Relaxed surfaces of Sn2CoNi2S2 (C2/m)

Miller indices refer to the conventional cell with roughly a = 9.4 Å, b = 5.4 Å, c = 5.4 Å, beta = 125.5°. A slab's termination, or an adsorbate's site, needn't be the most stable one. Unless it was free, the lattice is the bulk crystal's, which may come from another functional.

A (001) slab with H added as an adsorbate (4 Co, 1 H, 8 Ni, 8 S and 8 Sn atoms, net moment 4.7 μB), relaxed in RPBE with the first 17 atoms held:
29
Lattice="5.5498 0 0 -0.1355 9.6895 0 0 0 23.1966" pbc="T T F"
Sn 5.447 3.247 5.934
S 2.754 1.595 6.537
S -0.083 6.471 6.582
Ni 1.371 2.417 8.071
Co 4.116 2.435 8.11
Ni 5.467 4.858 8.11
Ni 2.783 0.074 8.158
Co 1.223 7.206 8.221
Ni 4.111 7.222 8.172
Sn -0.128 9.654 8.236
Sn 2.698 4.872 8.263
S -0.015 3.234 9.577
S 2.686 8.094 9.555
Sn 2.784 1.611 10.329
Sn -0.055 6.503 10.368
S 0.042 0.02 11.142
S 2.743 4.879 11.119
Sn 0.017 3.237 12.425
Sn 2.782 8.13 12.419
Ni 4.152 0.901 12.523
Co 1.467 0.797 12.621
Ni 2.772 3.218 12.561
Ni 1.353 5.715 12.614
Co 4.17 5.739 12.567
Ni 0.014 8.134 12.685
H 0.634 9.414 13.627
S 2.826 1.657 14.136
S -0.023 6.479 14.178
Sn 2.818 4.862 14.73

A (001) slab with H added as an adsorbate (4 Co, 1 H, 8 Ni, 8 S and 8 Sn atoms, net moment 4.7 μB), relaxed in RPBE with the first 17 atoms held:
29
Lattice="5.5498 0 0 -0.1355 9.6895 0 0 0 23.1966" pbc="T T F"
Sn 5.447 3.247 5.934
S 2.754 1.595 6.537
S -0.083 6.471 6.582
Ni 1.371 2.417 8.071
Co 4.116 2.435 8.11
Ni 5.467 4.858 8.11
Ni 2.783 0.074 8.158
Co 1.223 7.206 8.221
Ni 4.111 7.222 8.172
Sn -0.128 9.654 8.236
Sn 2.698 4.872 8.263
S -0.015 3.234 9.577
S 2.686 8.094 9.555
Sn 2.784 1.611 10.329
Sn -0.055 6.503 10.368
S 0.042 0.02 11.142
S 2.743 4.879 11.119
Sn 0.034 3.248 12.417
Sn 2.727 8.137 12.474
Co 1.452 0.838 12.622
Ni 2.815 3.207 12.567
Ni 1.343 5.719 12.612
Co 4.157 5.737 12.577
Ni 4.221 0.844 12.654
Ni -0.04 8.135 12.672
H 0.259 0.163 13.551
S 2.806 1.661 14.163
S -0.025 6.494 14.179
Sn 2.817 4.861 14.732

A (001) slab with CO added as an adsorbate (1 C, 4 Co, 8 Ni, 1 O, 8 S and 8 Sn atoms, net moment 3.9 μB), relaxed in RPBE with the first 17 atoms held:
30
Lattice="5.5498 0 0 -0.1355 9.6895 0 0 0 23.1966" pbc="T T F"
Sn 5.447 3.247 5.934
S 2.754 1.595 6.537
S -0.083 6.471 6.582
Ni 1.371 2.417 8.071
Co 4.116 2.435 8.11
Ni 5.467 4.858 8.11
Ni 2.783 0.074 8.158
Co 1.223 7.206 8.221
Ni 4.111 7.222 8.172
Sn -0.128 9.654 8.236
Sn 2.698 4.872 8.263
S -0.015 3.234 9.577
S 2.686 8.094 9.555
Sn 2.784 1.611 10.329
Sn -0.055 6.503 10.368
S 0.042 0.02 11.142
S 2.743 4.879 11.119
Sn -0.011 3.251 12.404
Sn 2.737 8.116 12.444
Ni 4.1 0.88 12.489
Ni 2.739 3.203 12.534
Ni 1.365 5.714 12.614
Co 4.174 5.694 12.56
Ni -0.043 8.049 12.578
Co 1.302 0.752 12.94
S 2.891 1.72 14.136
S -0.039 6.458 14.153
C 0.522 0.229 14.419
Sn 2.818 4.852 14.729
O 0.17 0.028 15.513

A (001) slab with CO added as an adsorbate (1 C, 4 Co, 8 Ni, 1 O, 8 S and 8 Sn atoms, net moment 4.2 μB), relaxed in RPBE with the first 17 atoms held:
30
Lattice="5.5498 0 0 -0.1355 9.6895 0 0 0 23.1966" pbc="T T F"
Sn 5.447 3.247 5.934
S 2.754 1.595 6.537
S -0.083 6.471 6.582
Ni 1.371 2.417 8.071
Co 4.116 2.435 8.11
Ni 5.467 4.858 8.11
Ni 2.783 0.074 8.158
Co 1.223 7.206 8.221
Ni 4.111 7.222 8.172
Sn -0.128 9.654 8.236
Sn 2.698 4.872 8.263
S -0.015 3.234 9.577
S 2.686 8.094 9.555
Sn 2.784 1.611 10.329
Sn -0.055 6.503 10.368
S 0.042 0.02 11.142
S 2.743 4.879 11.119
Sn -0.014 3.253 12.398
Sn 2.77 8.106 12.43
Ni 4.11 0.888 12.497
Ni 2.728 3.195 12.526
Ni 1.365 5.729 12.61
Co 4.188 5.725 12.551
Ni -0.022 8.134 12.729
Co 1.349 0.739 12.865
S 2.863 1.715 14.138
S -0.029 6.429 14.176
C 0.384 9.679 14.268
Sn 2.821 4.845 14.721
O 0.091 9.573 15.401

A (001) slab (4 Co, 8 Ni, 8 S and 8 Sn atoms, net moment 4.8 μB), relaxed in RPBE with the first 17 atoms held:
28
Lattice="5.5498 0 0 -0.1355 9.6895 0 0 0 23.1966" pbc="T T F"
Sn 5.447 3.247 5.934
S 2.754 1.595 6.537
S -0.083 6.471 6.582
Ni 1.371 2.417 8.071
Co 4.116 2.435 8.11
Ni 5.467 4.858 8.11
Ni 2.783 0.074 8.158
Co 1.223 7.206 8.221
Ni 4.111 7.222 8.172
Sn -0.128 9.654 8.236
Sn 2.698 4.872 8.263
S -0.015 3.234 9.577
S 2.686 8.094 9.555
Sn 2.784 1.611 10.329
Sn -0.055 6.503 10.368
S 0.042 0.02 11.142
S 2.743 4.879 11.119
Sn 0.031 3.243 12.432
Co 1.502 0.912 12.476
Ni 4.165 0.891 12.525
Ni -0.057 8.038 12.537
Sn 2.72 8.149 12.458
Ni 2.812 3.256 12.585
Ni 1.364 5.699 12.63
Co 4.172 5.668 12.583
S 2.812 1.644 14.114
S -0.026 6.519 14.159
Sn 2.837 4.865 14.761
